Relaxed surfaces of NaGe2AuCl6 (Pa-3)

Miller indices refer to the conventional cell with roughly a = 10.6 Å. A slab's termination, or an adsorbate's site, needn't be the most stable one. Unless it was free, the lattice is the bulk crystal's, which may come from another functional.

A (100) slab (4 Au, 24 Cl, 8 Ge and 4 Na atoms), relaxed in r2SCAN:
40
Lattice="10.4469 0 0 0 10.4469 0 0 0 26.7907" pbc="T T F"
Cl 3.526 0.468 7.428
Cl 1.698 5.692 7.428
Cl 4.596 3.367 8.794
Cl 0.628 8.59 8.794
Ge 3.784 1.378 9.358
Ge 1.439 6.602 9.358
Cl 1.706 2.014 9.871
Cl 3.518 7.238 9.871
Na 5.115 5.19 10.793
Na 0.108 10.413 10.793
Au 5.032 0.101 10.973
Au 0.192 5.325 10.973
Cl 7.257 3.39 11.189
Cl 8.413 8.613 11.189
Ge 9.154 3.896 12.227
Ge 6.516 9.119 12.227
Cl 3.116 4.496 12.588
Cl 2.107 9.719 12.588
Cl 9.812 1.842 12.769
Cl 5.858 7.066 12.769
Cl 4.589 1.842 14.022
Cl 0.635 7.066 14.022
Cl 8.34 4.496 14.203
Cl 7.331 9.719 14.203
Ge 3.931 3.896 14.564
Ge 1.293 9.119 14.564
Cl 2.034 3.39 15.601
Cl 3.19 8.613 15.601
Au 10.255 0.101 15.818
Au 5.415 5.325 15.818
Na 10.339 5.19 15.998
Na 5.332 10.413 15.998
Cl 6.929 2.014 16.919
Cl 8.741 7.238 16.919
Ge 9.008 1.378 17.432
Ge 6.663 6.602 17.432
Cl 9.819 3.367 17.997
Cl 5.851 8.59 17.997
Cl 8.749 0.468 19.363
Cl 6.921 5.692 19.363

A (100) slab (4 Au, 24 Cl, 8 Ge and 4 Na atoms), relaxed in r2SCAN with the first 20 atoms held:
40
Lattice="10.4469 0 0 0 10.4469 0 0 0 25.2669" pbc="T T F"
Cl 4.593 1.85 10.617
Cl 0.631 7.073 10.617
Cl 8.43 4.593 10.784
Cl 7.24 9.816 10.784
Ge 3.829 3.829 11.239
Ge 1.395 9.052 11.239
Cl 1.85 3.207 12.003
Cl 3.374 8.43 12.003
Au 0 0 12.633
Na 5.223 0 12.633
Na 0 5.223 12.633
Au 5.223 5.223 12.633
Cl 7.073 2.017 13.264
Cl 8.597 7.24 13.264
Ge 9.052 1.395 14.028
Ge 6.618 6.618 14.028
Cl 3.207 0.631 14.483
Cl 2.017 5.854 14.483
Cl 9.816 3.374 14.65
Cl 5.854 8.597 14.65
Cl 9.447 3.691 7.675
Cl 8.982 9.833 7.776
Cl 5.546 9.143 7.885
Cl 6.265 4.795 8.262
Au 8.775 7.532 8.255
Ge 6.952 0.348 8.69
Ge 8.384 5.281 8.66
Cl 3.134 4.736 9.349
Cl 1.976 9.844 9.311
Na 4.807 7.025 9.367
Cl 8.357 0.488 15.918
Na 10.031 8.645 15.9
Cl 7.199 5.827 15.956
Ge 1.729 4.876 16.576
Ge 3.16 10.389 16.606
Cl 1.041 0.428 17.004
Au 3.552 8.139 17.012
Cl 0.323 6.527 17.382
Cl 3.759 5.838 17.491
Cl 4.224 1.532 17.592

A (111) slab (8 Au, 48 Cl, 16 Ge and 8 Na atoms), relaxed in r2SCAN with the first 30 atoms held:
80
Lattice="14.7742 0 0 7.3871 12.7948 0 0 0 27.8039" pbc="T T F"
Ge 9.359 1.139 11.691
Ge 3.694 4.12 11.691
Ge 9.108 7.536 11.691
Cl 5.633 3.116 12.034
Cl 9.259 3.32 12.034
Cl 7.269 6.358 12.034
Ge 0 0 13.302
Cl 15.754 6.856 13.442
Cl 12.835 8.518 13.442
Cl 15.734 10.216 13.442
Cl 10.219 0.527 13.634
Cl 2.734 3.682 13.634
Cl 9.209 8.586 13.634
Na 7.387 4.265 13.902
Na 14.774 4.265 13.902
Na 11.081 10.662 13.902
Na 18.468 10.662 13.902
Cl 12.04 4.848 14.17
Cl 19.33 8.003 14.17
Cl 12.953 12.739 14.17
Cl 1.94 0.012 14.362
Cl 13.794 1.674 14.362
Cl 6.428 11.109 14.362
Ge 14.774 8.53 14.502
Cl 7.505 2.172 15.77
Cl 5.515 5.209 15.77
Cl 9.141 5.414 15.77
Ge 5.666 0.994 16.113
Ge 11.081 4.41 16.113
Ge 5.415 7.391 16.113
Cl 15.654 2 7.308
Cl 8.684 11.408 7.627
Cl 20.375 12.636 7.618
Cl 19.128 8.584 8.052
Cl 12.56 4.149 8.208
Cl 12.13 12.661 8.229
Ge 14.971 0.35 8.496
Na 14.568 8.571 8.453
Na 6.446 10.185 8.661
Cl 14.878 6.22 9.596
Cl 12.546 9.625 9.721
Cl 16.508 9.893 9.751
Ge 12.952 5.133 10.087
Ge 18.299 8.624 10.122
Ge 12.699 11.852 10.152
Cl 2.738 2.746 10.333
Cl 11.059 0.997 10.361
Cl 8.411 9.147 10.366
Au 14.894 0.223 10.901
Au 11.107 6.378 11.004
Cl 19.585 10.191 11.044
Au 7.328 0.005 11.069
Au 18.336 6.433 11.092
Cl 13.868 3.531 11.294
Cl 10.829 11.954 11.323
Cl 17.417 11.085 16.457
Au 3.584 1.992 16.756
Au 11.073 2.102 16.827
Cl 15.837 4.974 16.805
Au 7.28 8.713 16.825
Cl 11.091 9.592 16.766
Au 14.967 8.831 16.886
Cl 12.145 5.865 17.402
Cl 18.416 7.595 17.413
Cl 13.811 12.233 17.423
Ge 16.391 2.982 17.715
Ge 18.349 12.669 17.746
Ge 9.103 9.923 17.795
Cl 14.426 2.14 17.991
Cl 9.206 12.033 18.185
Cl 20.18 11.63 18.31
Na 11.933 8.096 18.991
Na 16.877 6.205 19.186
Ge 15.061 8.939 19.285
Cl 17.1 12.504 19.516
Cl 16.863 3.641 19.81
Cl 9.598 9.078 19.803
Cl 14.278 6.92 20.01
Cl 16.928 8.89 20.407
Cl 13.661 10.181 20.387

A (110) slab (8 Au, 48 Cl, 16 Ge and 8 Na atoms), relaxed in r2SCAN with the first 52 atoms held:
80
Lattice="10.4469 0 0 0 14.7742 0 0 0 33.5237" pbc="T T F"
Cl 2.017 5.633 12.084
Cl 1.85 9.259 12.202
Cl 4.593 11.199 12.181
Ge 1.395 3.694 12.943
Cl 3.374 2.713 13.043
Cl 2.017 13.912 12.975
Cl 8.597 0.98 13.093
Ge 6.618 0 13.194
Cl 7.24 4.556 13.161
Cl 7.073 9.209 13.935
Cl 9.816 7.269 13.956
Cl 7.24 12.835 14.053
Cl 4.593 6.428 14.797
Au 0 3.694 14.915
Na 5.223 3.694 14.915
Ge 9.052 9.108 14.915
Au 0 11.081 14.915
Na 5.223 11.081 14.915
Ge 1.395 13.053 14.915
Cl 5.854 0.959 15.033
Cl 3.207 9.327 15.777
Cl 0.631 0.118 15.875
Cl 3.374 12.953 15.895
Ge 3.829 7.387 16.636
Cl 3.207 2.831 16.669
Cl 1.85 6.407 16.737
Cl 7.073 4.674 16.787
Ge 9.052 3.694 16.887
Cl 8.43 8.249 16.855
Cl 5.854 10.963 17.649
Cl 8.597 12.902 17.629
Cl 8.43 1.754 17.747
Cl 0.631 10.121 18.491
Na 0 0 18.609
Au 5.223 0 18.609
Ge 3.829 1.972 18.609
Na 0 7.387 18.609
Au 5.223 7.387 18.609
Ge 6.618 12.802 18.609
Cl 9.816 4.653 18.727
Cl 2.017 13.02 19.471
Cl 1.85 1.872 19.589
Cl 4.593 3.812 19.568
Ge 1.395 11.081 20.33
Cl 2.017 6.525 20.363
Cl 3.374 10.101 20.43
Cl 8.597 8.367 20.481
Cl 7.24 11.943 20.548
Ge 6.618 7.387 20.581
Cl 7.073 1.822 21.322
Cl 9.816 14.656 21.343
Cl 7.24 5.447 21.44
Cl 4.647 13.548 7.669
Cl 3.306 1.836 8.371
Cl 3.308 10.073 9.236
Ge 3.803 14.712 9.281
Cl 1.753 13.782 9.419
Cl 5.95 3.676 10.144
Cl 8.583 5.806 10.266
Cl 0.606 2.793 11.085
Ge 6.586 5.428 11.225
Ge 3.846 9.357 11.195
Na 0.133 0.14 11.264
Na 0.066 7.371 11.328
Au 5.193 7.378 11.347
Au 5.135 14.756 11.29
Na 5.29 3.709 22.195
Au 10.416 3.702 22.177
Au 10.358 11.098 22.234
Ge 9.07 1.724 22.329
Ge 1.363 5.653 22.299
Na 5.356 10.941 22.26
Cl 5.829 8.288 22.438
Cl 3.36 5.275 23.258
Cl 0.727 7.405 23.379
Cl 6.976 12.072 24.104
Ge 9.027 11.143 24.242
Cl 8.532 1.008 24.288
Cl 8.53 9.244 25.153
Cl 9.871 12.307 25.854

A (210) slab (12 Au, 72 Cl, 24 Ge and 12 Na atoms), relaxed in r2SCAN with the first 84 atoms held:
120
Lattice="10.4469 0 0 0 23.36 0 0 0 33.0672" pbc="T T F"
Au 0 0 11.862
Na 5.223 0 11.862
Na 0 11.68 11.862
Au 5.223 11.68 11.862
Cl 9.816 3.695 12.082
Cl 5.854 15.375 12.082
Cl 4.593 2.631 12.614
Cl 0.631 14.311 12.614
Cl 7.073 5.542 12.676
Cl 8.597 17.222 12.676
Cl 2.017 10.307 13.253
Cl 3.207 21.988 13.253
Ge 9.052 5.137 13.574
Ge 6.618 16.817 13.574
Ge 6.618 11.056 13.733
Ge 9.052 22.736 13.733
Cl 7.073 0.338 13.947
Cl 7.24 8.945 13.934
Cl 8.597 12.018 13.947
Cl 8.43 20.625 13.934
Au 0 7.008 14.198
Na 5.223 7.008 14.198
Na 0 18.688 14.198
Au 5.223 18.688 14.198
Cl 1.85 1.998 14.448
Cl 3.374 13.678 14.448
Cl 3.207 5.071 14.461
Cl 2.017 16.751 14.461
Ge 3.829 2.96 14.662
Ge 1.395 14.64 14.662
Ge 1.395 8.879 14.821
Ge 3.829 20.559 14.821
Cl 8.43 3.709 15.142
Cl 7.24 15.389 15.142
Cl 3.374 8.474 15.719
Cl 1.85 20.154 15.719
Cl 5.854 11.385 15.781
Cl 9.816 23.065 15.781
Cl 0.631 10.321 16.313
Cl 4.593 22.001 16.313
Na 0 2.336 16.534
Au 5.223 2.336 16.534
Au 0 14.016 16.534
Na 5.223 14.016 16.534
Cl 5.854 6.031 16.754
Cl 9.816 17.711 16.754
Cl 0.631 4.967 17.286
Cl 8.597 7.878 17.348
Cl 4.593 16.647 17.286
Cl 7.073 19.558 17.348
Cl 2.017 0.963 17.925
Cl 3.207 12.644 17.925
Ge 6.618 7.473 18.246
Ge 9.052 19.153 18.246
Ge 6.618 1.712 18.405
Ge 9.052 13.392 18.405
Cl 8.597 2.674 18.619
Cl 8.43 11.281 18.606
Cl 7.073 14.354 18.619
Cl 7.24 22.961 18.606
Na 0 9.344 18.87
Au 5.223 9.344 18.87
Au 0 21.024 18.87
Na 5.223 21.024 18.87
Cl 3.374 4.334 19.12
Cl 2.017 7.407 19.133
Cl 1.85 16.014 19.12
Cl 3.207 19.087 19.133
Ge 1.395 5.296 19.335
Ge 3.829 16.976 19.335
Ge 3.829 11.215 19.493
Ge 1.395 22.895 19.493
Cl 7.24 6.045 19.814
Cl 8.43 17.725 19.814
Cl 1.85 10.81 20.391
Cl 3.374 22.49 20.391
Cl 5.854 2.041 20.453
Cl 9.816 13.721 20.453
Cl 0.631 0.977 20.985
Cl 4.593 12.657 20.985
Au 0 4.672 21.206
Na 5.223 4.672 21.206
Na 0 16.352 21.206
Au 5.223 16.352 21.206
Cl 5.737 1.665 7.305
Cl 0.533 0.092 8.009
Cl 4.659 11.641 8.044
Cl 8.395 3.573 8.166
Cl 3.499 7.797 8.442
Ge 6.451 2.806 8.983
Na 0.09 4.454 9.57
Cl 2.081 2.611 9.712
Cl 3.311 14.321 9.676
Au 5.027 4.546 9.845
Cl 3.356 22.873 9.809
Ge 1.372 0.502 9.945
Cl 1.817 11.281 9.86
Ge 3.856 12.246 9.956
Ge 3.72 6.536 10.175
Cl 7.239 1.189 10.324
Cl 1.579 6.368 10.851
Cl 4.424 7.994 11.698
Cl 9.648 8.358 21.369
Cl 6.802 9.984 22.216
Cl 2.015 15.163 22.743
Ge 8.944 9.816 22.892
Ge 9.079 4.106 23.111
Ge 6.596 15.85 23.123
Cl 7.041 5.071 23.207
Au 10.251 11.806 23.222
Cl 8.579 16.839 23.258
Cl 8.535 2.031 23.391
Cl 7.304 13.741 23.355
Na 5.314 11.898 23.497
Ge 1.228 13.546 24.084
Cl 8.722 8.555 24.625
Cl 3.172 12.78 24.901
Cl 9.883 4.711 25.023
Cl 5.757 16.26 25.058
Cl 0.514 14.688 25.762
